Relaxed crystal structures

Y7AlSi8O28 (P2), relaxed in PBE0:
{"group": "P2", "cell": {"a": 6.788, "b": 8.819, "c": 9.395, "beta": 102.01}, "sites": [["Al", "1a", 0, 0.3161, 0], ["Y", "1a", 0, 0.6917, 0], ["Y", "1b", 0, 0.3041, 0.5], ["Y", "1b", 0, 0.6929, 0.5], ["Y", "1c", 0.5, 0.8115, 0], ["Y", "1c", 0.5, 0.2078, 0], ["Y", "1d", 0.5, 0.8057, 0.5], ["Y", "1d", 0.5, 0.1929, 0.5], ["Si", "2e", 0.2032, 0.0098, 0.1985], ["Si", "2e", 0.2259, -0.0011, 0.7078], ["Si", "2e", 0.7284, 0.4896, 0.1995], ["Si", "2e", 0.7166, 0.4858, 0.7194], ["O", "2e", -0.0068, -0.0174, 0.2524], ["O", "2e", 0.4991, 0.4613, 0.2273], ["O", "2e", 0.3736, 0.0053, 0.3493], ["O", "2e", 0.3911, 0.0102, 0.8584], ["O", "2e", 0.8764, 0.5016, 0.3576], ["O", "2e", 0.8848, 0.4813, 0.8697], ["O", "2e", 0.1931, 0.1667, 0.1041], ["O", "2e", 0.2358, 0.1487, 0.6104], ["O", "2e", 0.2299, 0.8611, 0.1002], ["O", "2e", 0.2462, 0.8462, 0.6129], ["O", "2e", 0.7326, 0.6459, 0.1092], ["O", "2e", 0.7256, 0.6435, 0.6286], ["O", "2e", 0.7735, 0.3425, 0.1057], ["O", "2e", 0.7387, 0.3464, 0.612]]}

Y7AlGeSi7O28 (P1), relaxed in PBE0:
{"group": "P1", "cell": {"a": 6.839, "b": 8.806, "c": 9.421, "alpha": 90.31, "beta": 102.29, "gamma": 90.41}, "sites": [["Ge", "1a", -0.001, 0.3128, -0.0013], ["Y", "1a", -0.0052, 0.6973, 0.0043], ["Y", "1a", 0.0005, 0.3113, 0.4971], ["Y", "1a", -0.0202, 0.6976, 0.5249], ["Y", "1a", 0.502, 0.8139, -0.0003], ["Y", "1a", 0.4973, 0.2134, 0.0155], ["Y", "1a", 0.4925, 0.8029, 0.492], ["Y", "1a", 0.4986, 0.1929, 0.5], ["Si", "1a", 0.1977, 0.0098, 0.1992], ["Si", "1a", 0.805, 0.0059, 0.7937], ["Si", "1a", 0.2297, 0.9979, 0.7061], ["Si", "1a", 0.7742, 1.0008, 0.295], ["Al", "1a", 0.7417, 0.4879, 0.1996], ["Si", "1a", 0.2717, 0.4893, 0.8063], ["Si", "1a", 0.7092, 0.4838, 0.724], ["Si", "1a", 0.3006, 0.4703, 0.2699], ["O", "1a", 0.9886, 0.9856, 0.2503], ["O", "1a", 0.0066, 0.9618, 0.7355], ["O", "1a", 0.4967, 0.4177, 0.2058], ["O", "1a", 0.501, 0.454, 0.7846], ["O", "1a", 0.369, 0.006, 0.3478], ["O", "1a", 0.6277, 0.0069, 0.6489], ["O", "1a", 0.387, 0.0171, 0.8598], ["O", "1a", 0.6074, 0.0116, 0.145], ["O", "1a", 0.8866, 0.5144, 0.3731], ["O", "1a", 0.1291, 0.5016, 0.6478], ["O", "1a", 0.8856, 0.4801, 0.871], ["O", "1a", 0.1158, 0.4774, 0.1261], ["O", "1a", 0.1907, 0.1686, 0.1047], ["O", "1a", 0.8338, 0.1678, 0.8826], ["O", "1a", 0.2318, 0.1482, 0.6089], ["O", "1a", 0.7646, 0.1517, 0.3913], ["O", "1a", 0.2255, 0.8665, 0.0968], ["O", "1a", 0.7715, 0.8674, 0.8994], ["O", "1a", 0.2542, 0.8436, 0.6119], ["O", "1a", 0.7551, 0.8505, 0.3918], ["O", "1a", 0.7322, 0.6542, 0.1002], ["O", "1a", 0.2666, 0.6449, 0.896], ["O", "1a", 0.7176, 0.646, 0.6408], ["O", "1a", 0.3245, 0.6333, 0.3508], ["O", "1a", 0.7965, 0.3245, 0.0999], ["O", "1a", 0.2191, 0.3392, 0.8961], ["O", "1a", 0.7328, 0.3503, 0.612], ["O", "1a", 0.2595, 0.3419, 0.3835]]}

Y7GeSi8O27N (P1), relaxed in PBE0:
{"group": "P1", "cell": {"a": 6.786, "b": 8.851, "c": 9.392, "alpha": 89.74, "beta": 101.96, "gamma": 89.89}, "sites": [["Ge", "1a", 0.9908, 0.315, 0.0088], ["Y", "1a", -0.0012, 0.695, -0.0019], ["Y", "1a", -0.0044, 0.306, 0.4939], ["Y", "1a", 0.0025, 0.6934, 0.5028], ["Y", "1a", 0.4998, 0.8112, 0.0007], ["Y", "1a", 0.5045, 0.2079, 0.0016], ["Y", "1a", 0.5019, 0.8054, 0.4993], ["Y", "1a", 0.4975, 0.1927, 0.5003], ["Si", "1a", 0.2008, 0.0094, 0.1994], ["Si", "1a", 0.7993, 0.0064, 0.7978], ["Si", "1a", 0.2272, 0.9975, 0.7068], ["Si", "1a", 0.7721, 0.9994, 0.2931], ["Si", "1a", 0.7363, 0.4879, 0.1983], ["Si", "1a", 0.2677, 0.4874, 0.8025], ["Si", "1a", 0.7111, 0.483, 0.7198], ["Si", "1a", 0.2914, 0.4886, 0.2823], ["O", "1a", 0.9906, 0.9854, 0.2517], ["O", "1a", 0.0086, 0.9709, 0.7464], ["O", "1a", 0.5063, 0.4629, 0.2306], ["O", "1a", 0.4983, 0.4516, 0.7777], ["O", "1a", 0.3716, 0.0062, 0.3489], ["O", "1a", 0.6271, 0.0049, 0.6492], ["O", "1a", 0.3914, 0.0102, 0.8575], ["O", "1a", 0.6057, 0.0078, 0.1428], ["O", "1a", 0.8793, 0.5087, 0.3596], ["O", "1a", 0.123, 0.4986, 0.6433], ["O", "1a", 0.8853, 0.4825, 0.8684], ["O", "1a", 0.1254, 0.489, 0.1298], ["O", "1a", 0.1928, 0.1684, 0.1049], ["O", "1a", 0.8139, 0.1653, 0.8883], ["O", "1a", 0.23, 0.1484, 0.6094], ["O", "1a", 0.7615, 0.1458, 0.3933], ["O", "1a", 0.2266, 0.8636, 0.0991], ["O", "1a", 0.7679, 0.8628, 0.9001], ["O", "1a", 0.2507, 0.8463, 0.6119], ["O", "1a", 0.7565, 0.8461, 0.3884], ["O", "1a", 0.7357, 0.6471, 0.1083], ["O", "1a", 0.2677, 0.6448, 0.89], ["O", "1a", 0.7191, 0.6421, 0.6324], ["O", "1a", 0.2787, 0.6444, 0.3733], ["N", "1a", 0.7848, 0.3317, 0.1089], ["O", "1a", 0.2185, 0.3413, 0.8991], ["O", "1a", 0.7353, 0.3468, 0.6109], ["O", "1a", 0.2619, 0.3479, 0.3864]]}

Y7AlGeSi7O28 (P1), relaxed in PBE0:
{"group": "P1", "cell": {"a": 5.532, "b": 11.17, "c": 9.439, "alpha": 97.45, "beta": 96.83, "gamma": 104.68}, "sites": [["Ge", "1a", 0.6786, 0.1564, 0.0019], ["Y", "1a", 0.6918, 0.6524, -0.0014], ["Y", "1a", 0.7001, 0.1537, 0.4921], ["Y", "1a", 0.6872, 0.6504, 0.5061], ["Y", "1a", 0.2849, 0.343, -0.0018], ["Y", "1a", 0.3076, 0.8575, 0.0136], ["Y", "1a", 0.3104, 0.3464, 0.5041], ["Y", "1a", 0.3079, 0.848, 0.4999], ["Al", "1a", 0.2151, 0.11, 0.1988], ["Si", "1a", 0.2147, 0.6076, 0.205], ["Si", "1a", 0.241, 0.109, 0.7105], ["Si", "1a", 0.2173, 0.6062, 0.7211], ["Si", "1a", 0.775, 0.385, 0.2851], ["Si", "1a", 0.8016, 0.8831, 0.2911], ["Si", "1a", 0.7746, 0.3821, 0.8014], ["Si", "1a", 0.7915, 0.9035, 0.7988], ["O", "1a", 0.0517, 0.9667, 0.2401], ["O", "1a", -0.0122, 0.4919, 0.2323], ["O", "1a", 0.0327, -0.0102, 0.7435], ["O", "1a", 0.0286, 0.4895, 0.7819], ["O", "1a", 0.3822, 0.197, 0.3618], ["O", "1a", 0.3665, 0.684, 0.3609], ["O", "1a", 0.403, 0.1836, 0.8688], ["O", "1a", 0.3765, 0.7, 0.8657], ["O", "1a", 0.6111, 0.2988, 0.1318], ["O", "1a", 0.6136, 0.8049, 0.1456], ["O", "1a", 0.6338, 0.3117, 0.6433], ["O", "1a", 0.6137, 0.8174, 0.653], ["O", "1a", 0.0072, 0.1787, 0.0959], ["O", "1a", 0.0854, 0.6944, 0.1126], ["O", "1a", 0.0997, 0.1982, 0.6289], ["O", "1a", 0.0707, 0.6808, 0.6205], ["O", "1a", 0.4389, 0.0628, 0.0954], ["O", "1a", 0.3859, 0.5402, 0.1101], ["O", "1a", 0.4064, 0.0473, 0.6077], ["O", "1a", 0.3948, 0.5435, 0.6263], ["O", "1a", 0.9196, 0.308, 0.3841], ["O", "1a", 0.908, 0.7943, 0.3931], ["O", "1a", 0.8768, 0.286, 0.8973], ["O", "1a", 0.9081, 0.8182, 0.9006], ["O", "1a", 0.6086, 0.4555, 0.3802], ["O", "1a", 0.6419, 0.9584, 0.3862], ["O", "1a", 0.6002, 0.4507, 0.8899], ["O", "1a", 0.6459, 0.9917, 0.8909]]}

Y5AlSi6O21 (C2), relaxed in PBE0:
{"group": "C2", "cell": {"a": 12.589, "b": 8.744, "c": 7.388, "beta": 95.19}, "sites": [["Al", "2a", 0, 0.314, 0], ["Y", "2a", 0, 0.6922, 0], ["Y", "4c", 0.3377, 0.304, 0.3457], ["Y", "4c", 0.3358, 0.697, 0.3195], ["Si", "4c", 0.9274, 0.0056, 0.7302], ["Si", "4c", 0.2779, 0.9873, 0.0447], ["Si", "4c", 0.6002, 0.9922, 0.3741], ["O", "4c", 0.8169, 0.9597, 0.8212], ["O", "2b", 0, 0.4981, 0.5], ["O", "4c", 0.8907, 0.0138, 0.5134], ["O", "4c", 0.222, -0.0053, 0.8401], ["O", "4c", 0.0484, 0.4801, 0.166], ["O", "4c", -0.0134, 0.1613, 0.8079], ["O", "4c", 0.3389, 0.1452, 0.1056], ["O", "4c", 0.6668, 0.1503, 0.4134], ["O", "4c", 0.0057, 0.8581, 0.7715], ["O", "4c", 0.3568, 0.8393, 0.0773], ["O", "4c", 0.6735, 0.8469, 0.4408]]}

Y7AlSi8O28 (C2), relaxed in PBE0:
{"group": "C2", "cell": {"a": 12.644, "b": 8.802, "c": 10.398, "beta": 108.56}, "sites": [["Al", "2a", 0, 0.312, 0], ["Y", "2a", 0, 0.6891, 0], ["Y", "4c", 0.2526, 0.3058, 0.7503], ["Y", "4c", 0.2542, 0.6983, 0.7587], ["Y", "2b", 0, 0.8043, 0.5], ["Y", "2b", 0, 0.1944, 0.5], ["Si", "4c", 0.9938, 0.0019, 0.2006], ["Si", "4c", 0.2674, 0.9869, 0.9659], ["Si", "4c", 0.507, 0.9944, 0.7186], ["Si", "4c", 0.7559, 0, 0.4651], ["O", "4c", 0.8601, 0.9578, 0.1337], ["O", "4c", 0.6239, -0.0044, 0.3766], ["O", "4c", 0.0106, 0.0039, 0.3627], ["O", "4c", 0.2623, 0.9994, 0.1182], ["O", "4c", 0.5068, 0.9809, 0.8742], ["O", "4c", 0.7637, 0.0067, 0.6233], ["O", "4c", 0.0331, 0.1591, 0.1446], ["O", "4c", 0.3139, 0.1435, 0.9222], ["O", "4c", 0.5623, 0.1512, 0.6846], ["O", "4c", 0.8114, 0.1504, 0.4238], ["O", "4c", 0.0611, 0.8574, 0.166], ["O", "4c", 0.338, 0.8392, 0.9415], ["O", "4c", 0.5659, 0.8494, 0.674], ["O", "4c", 0.8122, 0.8478, 0.4256]]}

Y5AlTiSi5O21 (P1), relaxed in PBE0:
{"group": "P1", "cell": {"a": 7.728, "b": 7.756, "c": 7.413, "alpha": 93.57, "beta": 93.49, "gamma": 69.57}, "sites": [["Al", "1a", 0.7336, 0.3133, 0.014], ["Y", "1a", 0.3122, 0.7012, 0.0029], ["Y", "1a", 0.0281, 0.661, 0.3457], ["Y", "1a", 0.3551, 0.9644, 0.656], ["Y", "1a", 0.6143, 0.0226, 0.3195], ["Y", "1a", 0.9682, 0.358, 0.6673], ["Si", "1a", 0.9195, 0.9445, 0.7242], ["Si", "1a", 0.1086, 0.0855, 0.2637], ["Ti", "1a", 0.3312, 0.2814, 0.0254], ["Si", "1a", 0.734, 0.7196, 0.9509], ["Si", "1a", 0.6117, 0.5863, 0.3789], ["Si", "1a", 0.4028, 0.3879, 0.624], ["O", "1a", 0.8459, 0.7992, 0.8193], ["O", "1a", 0.2954, 0.1211, 0.1954], ["O", "1a", 0.522, 0.4817, 0.513], ["O", "1a", 0.8682, 0.9202, 0.5088], ["O", "1a", 0.1105, 0.1229, 0.482], ["O", "1a", 0.2205, 0.212, 0.8318], ["O", "1a", 0.7818, 0.775, 0.1566], ["O", "1a", 0.5776, 0.5275, 0.1695], ["O", "1a", 0.4347, 0.4286, 0.8408], ["O", "1a", 0.8363, 0.1595, 0.7989], ["O", "1a", 0.9216, 0.2146, 0.1691], ["O", "1a", 0.1969, 0.5042, 0.1172], ["O", "1a", 0.5149, 0.8122, 0.8967], ["O", "1a", 0.5099, 0.8069, 0.4195], ["O", "1a", 0.1844, 0.481, 0.5676], ["O", "1a", 0.1445, 0.8615, 0.7654], ["O", "1a", 0.1421, 0.8664, 0.2222], ["O", "1a", 0.5839, 0.1882, 0.0809], ["O", "1a", 0.7992, 0.4967, 0.9073], ["O", "1a", 0.8274, 0.5319, 0.4425], ["O", "1a", 0.4796, 0.1696, 0.5682]]}

Y5GaSi6O21 (C2), relaxed in PBE0:
{"group": "C2", "cell": {"a": 12.643, "b": 8.798, "c": 7.41, "beta": 95.11}, "sites": [["Ga", "2a", 0, 0.313, 0], ["Y", "2a", 0, 0.6923, 0], ["Y", "4c", 0.3367, 0.305, 0.3431], ["Y", "4c", 0.336, 0.6962, 0.3223], ["Si", "4c", 0.929, 0.0041, 0.7276], ["Si", "4c", 0.2762, 0.9905, 0.0452], ["Si", "4c", 0.6009, 0.9939, 0.3768], ["O", "4c", 0.8197, 0.9667, 0.8233], ["O", "2b", 0, 0.4975, 0.5], ["O", "4c", 0.8909, 0.0114, 0.5121], ["O", "4c", 0.2219, 0.9964, 0.8401], ["O", "4c", 0.0506, 0.4856, 0.1682], ["O", "4c", 0.9908, 0.1588, 0.7996], ["O", "4c", 0.3387, 0.1463, 0.1049], ["O", "4c", 0.6679, 0.15, 0.4188], ["O", "4c", 0.0054, 0.8565, 0.7708], ["O", "4c", 0.3527, 0.8416, 0.0817], ["O", "4c", 0.6732, 0.8479, 0.4402]]}

Y5AlSi6O21 (C2), relaxed in PBEsol:
{"group": "C2", "cell": {"a": 12.566, "b": 8.713, "c": 7.399, "beta": 95.06}, "sites": [["Al", "2a", 0, 0.3132, 0], ["Y", "2a", 0, 0.6937, 0], ["Y", "4c", 0.3377, 0.3027, 0.3457], ["Y", "4c", 0.3358, 0.6979, 0.3194], ["Si", "4c", 0.9274, 0.005, 0.7282], ["Si", "4c", 0.2781, 0.9869, 0.0433], ["Si", "4c", 0.6007, 0.9932, 0.3729], ["O", "4c", 0.8162, 0.9572, 0.8195], ["O", "2b", 0, 0.5014, 0.5], ["O", "4c", 0.8907, 0.0133, 0.5105], ["O", "4c", 0.2214, 0.9943, 0.8384], ["O", "4c", 0.0483, 0.4813, 0.1644], ["O", "4c", 0.9871, 0.1616, 0.8067], ["O", "4c", 0.339, 0.1465, 0.1047], ["O", "4c", 0.6682, 0.1523, 0.4122], ["O", "4c", 0.006, 0.856, 0.7698], ["O", "4c", 0.3571, 0.8371, 0.0757], ["O", "4c", 0.6735, 0.8456, 0.4397]]}

Y5AlSi6O21 (P1), relaxed in PBE0:
{"group": "P1", "cell": {"a": 7.631, "b": 7.682, "c": 7.371, "alpha": 95.13, "beta": 95.51, "gamma": 69.08}, "sites": [["Si", "1a", 0.686, 0.314, 0], ["Y", "1a", 0.2867, 0.6999, 0.0013], ["Y", "1a", 0.0233, 0.6602, 0.3424], ["Y", "1a", 0.3283, 0.9687, 0.6557], ["Y", "1a", 0.5886, 0.0198, 0.3155], ["Y", "1a", 0.9651, 0.3776, 0.675], ["Si", "1a", 0.8903, 0.9392, 0.7302], ["Si", "1a", 0.0714, 0.0983, 0.2561], ["Al", "1a", 0.3017, 0.2738, 0.0402], ["Si", "1a", 0.7154, 0.7081, 0.95], ["Si", "1a", 0.607, 0.5747, 0.3726], ["Si", "1a", 0.4133, 0.379, 0.6271], ["O", "1a", 0.8362, 0.7706, 0.8126], ["O", "1a", 0.2622, 0.1269, 0.1945], ["O", "1a", 0.54, 0.4483, 0.5004], ["O", "1a", 0.8429, 0.9199, 0.5115], ["O", "1a", 0.0746, 0.1386, 0.4771], ["O", "1a", 0.2115, 0.2179, 0.8298], ["O", "1a", 0.7649, 0.7731, 0.1551], ["O", "1a", 0.5682, 0.5178, 0.1577], ["O", "1a", 0.4697, 0.4238, 0.8419], ["O", "1a", 0.7935, 0.152, 0.8174], ["O", "1a", 0.8763, 0.2255, 0.1548], ["O", "1a", 0.1841, 0.5046, 0.1133], ["O", "1a", 0.4945, 0.8064, 0.892], ["O", "1a", 0.4854, 0.7945, 0.4133], ["O", "1a", 0.1909, 0.4945, 0.5816], ["O", "1a", 0.1179, 0.8705, 0.7714], ["O", "1a", 0.1072, 0.8765, 0.2143], ["O", "1a", 0.5536, 0.1951, 0.0794], ["O", "1a", 0.7817, 0.4796, 0.912], ["O", "1a", 0.8255, 0.5336, 0.4345], ["O", "1a", 0.4652, 0.1598, 0.5694]]}
